Relaxed structures: Fm-3m BaS(100) on P42/m PdS(001)

4 cells of BaS(100) on 2 of PdS(001), with [01-1] along [110]; the film is strained by +0.9% and +0.9% in the plane and −0.1% along its normal. The learned potential PET-MAD placed the film on the substrate, for up to three pairs of terminations. DFT then relaxed up to 6 Å on each side of the interface, with the rest of the substrate held and the rest of the film rigid, and the same atoms of each slab alone.

The interface (24 Ba, 56 Pd and 80 S atoms), relaxed in r2SCAN+rVV10:
160
Lattice="6.4478 6.4478 0 -6.4478 6.4478 0 0 0 53.76" pbc="T T F"
Pd -2.421 5.807 6.872
Pd 3.247 3.256 7.232
Pd -3.042 3.174 7.287
S -0.838 4.191 7.295
S 2.305 5.372 7.462
S -4.455 5.189 7.59
Pd 0.211 6.353 7.623
S 4.331 7.507 7.562
Pd -0.005 0.051 7.69
S -1.878 7.766 7.742
S 1.319 1.99 7.849
S -1.2 10.928 7.847
S 1.331 8.425 7.854
Pd 0.001 3.245 9.287
Pd 3.51 4.945 9.432
Pd 0.03 9.654 9.37
Pd -3.1 4.891 9.467
Pd 3.013 7.947 9.463
Pd -3.446 8.016 9.488
S 1.186 2.03 10.912
S -1.254 4.435 10.86
S 1.229 8.422 10.938
S -1.199 10.885 10.931
Pd -0.014 6.425 11.07
Pd -6.44 6.451 11.095
S 1.987 5.209 11.209
S -1.981 7.683 11.247
S 4.48 7.674 11.244
S -4.461 5.212 11.255
Pd -1.661 3.022 12.734
Pd 1.661 3.426 12.734
Pd -3.224 6.448 12.734
Pd 3.224 6.448 12.734
Pd -1.661 9.47 12.734
Pd 1.661 9.874 12.734
S -4.464 5.201 14.249
S 1.984 5.201 14.249
S -1.984 7.695 14.249
S 4.464 7.695 14.249
Pd 0 0 14.388
Pd 0 6.448 14.388
S 1.247 1.984 14.527
S -1.247 4.464 14.527
S 1.247 8.431 14.527
S -1.247 10.912 14.527
Pd 0 3.224 16.042
Pd -3.022 4.787 16.042
Pd 3.426 4.787 16.042
Pd -3.426 8.108 16.042
Pd 3.022 8.108 16.042
Pd 0 9.672 16.042
S 1.247 1.984 17.557
S -1.247 4.464 17.557
S 1.247 8.431 17.557
S -1.247 10.912 17.557
Pd 0 0 17.696
Pd 0 6.448 17.696
S -4.464 5.201 17.835
S 1.984 5.201 17.835
S -1.984 7.695 17.835
S 4.464 7.695 17.835
Pd -1.661 3.022 19.35
Pd 1.661 3.426 19.35
Pd -3.224 6.448 19.35
Pd 3.224 6.448 19.35
Pd -1.661 9.47 19.35
Pd 1.661 9.874 19.35
S -4.464 5.201 20.865
S 1.984 5.201 20.865
S -1.984 7.695 20.865
S 4.464 7.695 20.865
Pd 0 0 21.004
Pd 0 6.448 21.004
S 1.247 1.984 21.143
S -1.247 4.464 21.143
S 1.247 8.431 21.143
S -1.247 10.912 21.143
Pd 0 3.224 22.658
Pd -3.022 4.787 22.658
Pd 3.426 4.787 22.658
Pd -3.426 8.108 22.658
Pd 3.022 8.108 22.658
Pd 0 9.672 22.658
S 1.238 1.96 24.124
S -1.242 4.483 24.167
S 1.252 8.43 24.181
S -1.25 10.895 24.153
Pd 6.437 6.447 24.321
Pd 0.01 6.455 24.334
S 2.01 5.217 24.446
S -4.463 5.209 24.476
S -2.003 7.647 24.507
S 4.438 7.696 24.482
Pd 1.575 3.425 25.856
Pd -1.749 3.099 25.961
Pd -3.26 6.421 26.049
Pd -1.724 9.489 25.954
Pd 1.576 9.883 25.982
Pd 3.279 6.338 26.105
Pd 6.263 6.443 27.391
S 1.058 1.959 27.506
S 4.699 4.75 27.468
S -4.656 5.184 27.535
Pd -0.052 6.437 27.499
S 4.377 7.855 27.489
S 1.834 5.065 27.559
S -2.058 7.758 27.595
S 1.128 8.437 27.745
S -1.401 4.517 27.822
Pd 0.18 3.313 29.067
Pd 2.836 7.745 29.08
Pd -3.913 7.99 29.108
Ba -3.536 4.247 30.735
Ba -0.372 7.494 30.902
Ba 2.999 4.229 30.972
Ba -0.307 0.838 31.147
S -0.292 4.242 31.19
S -0.288 10.634 31.151
S -3.484 7.398 31.312
S 2.881 7.39 31.329
S -3.499 4.176 34.216
S 2.941 4.178 34.235
S -0.284 7.387 34.209
Ba -0.264 10.591 34.249
S -0.294 0.942 34.263
Ba -0.292 4.183 34.262
Ba -3.495 7.385 34.333
Ba 2.919 7.41 34.36
Ba -0.283 0.945 37.461
Ba -3.507 4.169 37.461
S -0.283 4.169 37.461
Ba 2.941 4.169 37.461
S -3.507 7.393 37.461
Ba -0.283 7.393 37.461
S 2.941 7.393 37.461
S -0.283 10.617 37.461
S -0.283 0.945 40.652
S -3.507 4.169 40.652
Ba -0.283 4.169 40.652
S 2.941 4.169 40.652
Ba -3.507 7.393 40.652
S -0.283 7.393 40.652
Ba 2.941 7.393 40.652
Ba -0.283 10.617 40.652
Ba -0.279 0.947 43.85
Ba -3.503 4.171 43.85
S -0.283 4.171 43.857
Ba 2.945 4.171 43.85
S -3.506 7.395 43.857
Ba -0.279 7.395 43.85
S 2.941 7.395 43.857
S -0.282 10.619 43.857
S -0.28 0.943 46.974
S -3.504 4.167 46.974
Ba -0.281 4.165 46.973
S 2.944 4.167 46.974
Ba -3.504 7.389 46.973
S -0.28 7.391 46.974
Ba 2.943 7.389 46.973
Ba -0.281 10.613 46.973

The strained slab of Fm-3m BaS(100) alone (24 Ba and 24 S atoms), relaxed in r2SCAN+rVV10:
48
Lattice="6.4478 6.4478 0 -6.4478 6.4478 0 0 0 30.24" pbc="T T F"
Ba -0.21 0.855 7.199
Ba -3.435 4.079 7.198
S -0.213 4.08 7.202
Ba 3.013 4.081 7.2
S -3.43 7.307 7.204
Ba -0.215 7.301 7.201
S 3.014 7.306 7.201
S -0.209 10.533 7.203
S -0.213 0.861 10.321
S -3.436 4.087 10.321
Ba -0.213 4.082 10.327
S 3.007 4.085 10.321
Ba -3.441 7.307 10.327
S -0.215 7.31 10.322
Ba 3.008 7.309 10.325
Ba -0.213 10.529 10.324
Ba -0.213 0.86 13.529
Ba -3.437 4.084 13.529
S -0.213 4.084 13.529
Ba 3.011 4.084 13.529
S -3.437 7.308 13.529
Ba -0.213 7.308 13.529
S 3.011 7.308 13.529
S -0.213 10.531 13.529
S -0.213 0.86 16.72
S -3.437 4.084 16.72
Ba -0.213 4.084 16.72
S 3.011 4.084 16.72
Ba -3.437 7.308 16.72
S -0.213 7.308 16.72
Ba 3.011 7.308 16.72
Ba -0.213 10.531 16.72
Ba -0.209 0.862 19.918
Ba -3.433 4.086 19.918
S -0.212 4.086 19.925
Ba 3.015 4.086 19.918
S -3.436 7.309 19.925
Ba -0.209 7.31 19.918
S 3.011 7.309 19.925
S -0.213 10.533 19.925
S -0.21 0.858 23.042
S -3.434 4.082 23.042
Ba -0.211 4.08 23.041
S 3.014 4.082 23.042
Ba -3.435 7.304 23.041
S -0.21 7.306 23.042
Ba 3.013 7.304 23.041
Ba -0.211 10.528 23.041
